Relaxed point defects in Tb3Se4 (I-43d)

Each is one defect in a periodic cell, named by the atoms that it adds and removes. Nearby atoms may have rearranged, and its site needn't be the most stable one. Unless it was free, the lattice is the bulk crystal's, which may come from another functional.

One Se vacancy (Se31Tb24), relaxed in r2SCAN+rVV10:
55
Lattice="-8.6461 -8.6461 0 -8.6461 0 8.6461 17.2922 17.2922 -17.2922" pbc="T T T"
Se 14.567 15.725 -15.741
Se 11.426 11.426 -14.512
Tb 8.653 10.893 -13.92
Tb 6.589 7.523 -12.976
Tb 10.811 14.128 -12.97
Se 4.917 4.917 -12.375
Se 3.814 8.037 -12.356
Se 7.101 10.184 -11.399
Se 10.192 11.445 -11.375
Tb 7.556 12.969 -10.779
Se 7.106 7.106 -10.186
Se 10.198 14.567 -10.213
Tb 4.316 6.589 -9.769
Se 5.011 12.345 -9.267
Se 3.467 9.31 -9.177
Tb 2.177 3.264 -8.61
Tb 6.419 9.613 -8.649
Se 0.621 0.621 -8.025
Se -0.551 3.816 -7.973
Tb 0.065 6.645 -7.687
Se 2.798 5.914 -7.119
Se 5.893 7.101 -7.108
Tb 5.482 12.968 -6.481
Tb 3.372 8.653 -6.399
Se -2.729 1.545 -5.847
Se 2.811 2.811 -5.835
Tb 0.036 2.177 -5.382
Se 0.663 8.115 -5.179
Se -0.609 4.936 -4.832
Tb -2.132 -1.09 -4.323
Tb 2.156 5.497 -4.343
Se -3.727 -3.727 -3.727
Se -4.948 -0.621 -3.635
Tb -4.324 2.165 -3.164
Se -1.567 1.551 -2.726
Se 1.527 2.798 -2.732
Tb 0.967 8.643 -2.227
Tb -1.123 4.316 -2.057
Se -1.577 -1.577 -1.577
Se 1.538 5.893 -1.545
Tb -4.323 -2.132 -1.09
Se -4.831 0.673 -0.551
Se -3.71 3.814 -0.609
Tb -6.399 -5.274 0.007
Tb -2.001 0.959 0.065
Se -9.177 -5.179 0.663
Tb -8.649 -2.227 0.967
Se -5.847 -2.729 1.545
Tb -5.382 0.036 2.177
Tb -3.149 4.303 2.156
Se -11.378 -7.119 2.798
Se -9.267 -3.635 3.699
Se -7.973 -0.551 3.816
Tb -12.989 -6.49 5.497
Tb -7.687 0.065 6.645
